Relaxed surfaces of Sr2Pd10H (Cmm2)

Miller indices refer to the conventional cell with roughly a = 5.4 Å, b = 9.6 Å, c = 9.2 Å. A slab's termination, or an adsorbate's site, needn't be the most stable one. Unless it was free, the lattice is the bulk crystal's, which may come from another functional.

A (110) slab with CO added as an adsorbate (CH4OPd40Sr8), relaxed in RPBE with the first 26 atoms held:
54
Lattice="5.58 9.0314 0 -5.58 9.0314 0 0 0 23.4126" pbc="T T F"
Pd -2.616 4.466 6.699
H 1.292 5.07 6.699
Pd -2.69 8.993 6.739
Pd 2.89 8.993 6.739
Pd -2.616 13.498 6.699
H 1.292 14.101 6.699
Pd -4.068 6.754 7.299
Pd 1.512 6.754 7.299
Pd -1.305 2.2 7.35
Pd -1.327 6.752 7.361
Pd -4.041 11.243 7.362
Pd -1.305 11.231 7.35
Pd 1.539 11.243 7.362
Pd -1.327 15.784 7.361
Pd 0.088 4.466 7.921
Pd -5.461 8.99 7.866
Pd 0.119 8.99 7.866
Pd 0.088 13.497 7.921
Pd 0.084 2.204 9.68
Sr -2.706 4.475 9.68
Pd 0.084 6.766 9.68
Sr -2.706 9.018 9.68
Sr 2.874 9.018 9.68
Pd 0.084 11.236 9.68
Sr -2.706 13.507 9.68
Pd 0.084 15.797 9.68
Pd 0.129 4.476 11.189
Pd -5.553 8.997 11.214
Pd 0.062 8.998 11.218
Pd 0.113 13.508 11.174
H -1.362 5.03 11.998
H -1.349 14.064 12.031
Pd -1.351 2.243 12.079
Pd -4.147 6.778 12.088
Pd -1.346 6.775 12.097
Pd 1.443 6.782 12.134
Pd -4.143 11.214 12.081
Pd 1.438 11.249 12.082
Pd -1.351 11.25 12.075
Pd -1.363 15.811 12.114
Pd 2.72 4.467 12.849
Pd 2.848 9.01 12.845
Pd -2.722 9.004 12.913
Pd 2.727 13.509 12.923
Sr -0.03 4.478 14.246
Sr -5.537 9.014 14.226
Sr 0.072 9.025 14.228
Sr -0.059 13.504 14.246
Pd -2.794 6.757 14.49
Pd 2.824 11.246 14.472
Pd -2.753 11.269 14.47
Pd 2.833 6.754 14.576
C 2.871 6.709 16.442
O 2.894 6.705 17.613

A (110) slab with CO added as an adsorbate (CH4OPd40Sr8), relaxed in RPBE with the first 26 atoms held:
54
Lattice="5.58 9.0314 0 -5.58 9.0314 0 0 0 23.4126" pbc="T T F"
Pd -2.797 6.752 6.432
Pd 2.783 6.752 6.432
Pd -2.763 11.246 6.434
Pd 2.817 11.246 6.434
Sr -0.039 4.461 6.646
Sr -0.039 13.493 6.646
Sr -5.537 9.002 6.669
Sr 0.043 9.002 6.669
Pd 2.732 4.466 7.989
Pd -2.745 9.003 8.008
Pd 2.835 9.003 8.008
Pd 2.732 13.497 7.989
Pd -1.353 2.219 8.841
H -1.353 5.024 8.841
Pd -4.143 6.766 8.841
Pd -1.353 6.783 8.841
Pd 1.437 6.766 8.841
Pd -4.143 11.236 8.841
Pd 1.437 11.236 8.841
Pd -1.353 11.25 8.841
H -1.353 14.056 8.841
Pd -1.353 15.814 8.841
Pd -5.523 9.004 9.639
Pd 0.057 9.004 9.639
Pd 0.129 4.468 9.68
Pd 0.129 13.5 9.68
Pd 0.068 2.206 11.219
Sr -2.692 4.467 11.214
Pd 0.084 6.771 11.246
Sr -2.699 9.012 11.177
Sr 2.858 8.988 11.194
Pd 0.083 11.23 11.212
Sr -2.693 13.518 11.232
Pd 0.104 15.796 11.252
Pd 0.086 4.504 12.938
Pd -5.451 9.007 12.937
Pd 0.094 13.519 12.936
Pd 0.101 9.002 13.008
Pd -1.302 11.241 13.521
Pd 1.522 11.257 13.544
Pd -1.316 2.209 13.556
Pd -4.056 6.777 13.604
Pd -1.313 6.756 13.551
Pd -4.062 11.224 13.564
Pd 1.51 6.731 13.686
Pd -1.288 15.794 13.696
H 1.296 3.877 14.154
Pd -2.62 4.476 14.182
Pd -2.664 9.004 14.153
Pd 2.871 9.032 14.195
Pd -2.605 13.461 14.211
H 1.281 14.124 14.178
C 2.885 7.208 15.183
O 2.886 7.028 16.359

A (110) slab with CO2H added as an adsorbate (CH5O2Pd40Sr8), relaxed in RPBE with the first 26 atoms held:
56
Lattice="5.58 9.0314 0 -5.58 9.0314 0 0 0 23.4126" pbc="T T F"
Pd -2.616 4.466 6.699
H 1.292 5.07 6.699
Pd -2.69 8.993 6.739
Pd 2.89 8.993 6.739
Pd -2.616 13.498 6.699
H 1.292 14.101 6.699
Pd -4.068 6.754 7.299
Pd 1.512 6.754 7.299
Pd -1.305 2.2 7.35
Pd -1.327 6.752 7.361
Pd -4.041 11.243 7.362
Pd -1.305 11.231 7.35
Pd 1.539 11.243 7.362
Pd -1.327 15.784 7.361
Pd 0.088 4.466 7.921
Pd -5.461 8.99 7.866
Pd 0.119 8.99 7.866
Pd 0.088 13.497 7.921
Pd 0.084 2.204 9.68
Sr -2.706 4.475 9.68
Pd 0.084 6.766 9.68
Sr -2.706 9.018 9.68
Sr 2.874 9.018 9.68
Pd 0.084 11.236 9.68
Sr -2.706 13.507 9.68
Pd 0.084 15.797 9.68
Pd 0.111 4.474 11.166
Pd -5.535 8.995 11.196
Pd 0.124 13.5 11.218
Pd 0.047 9.007 11.253
Pd -1.346 2.228 12.026
H -1.37 5.017 12.01
Pd -4.14 11.231 12.028
Pd -4.135 6.783 12.073
Pd -1.344 6.766 12.081
Pd 1.443 6.77 12.058
Pd 1.449 11.231 12.085
Pd -1.358 11.265 12.083
H -1.295 14.056 12.124
Pd -1.347 15.805 12.099
Pd 2.74 4.472 12.899
Pd -2.696 9.006 12.87
Pd 2.828 9.002 12.875
Pd 2.693 13.51 12.894
Sr -0.044 4.462 14.234
Sr -5.523 9.012 14.204
Sr 0.054 9.124 14.38
Pd -2.944 11.24 14.43
Pd 3 11.254 14.425
Pd -2.759 6.767 14.458
Pd 2.732 6.763 14.459
Sr -0.052 13.319 14.47
O 0.022 10.887 16.135
O -0.016 12.971 17.003
C 0.013 11.717 17.114
H 0.034 11.28 18.14
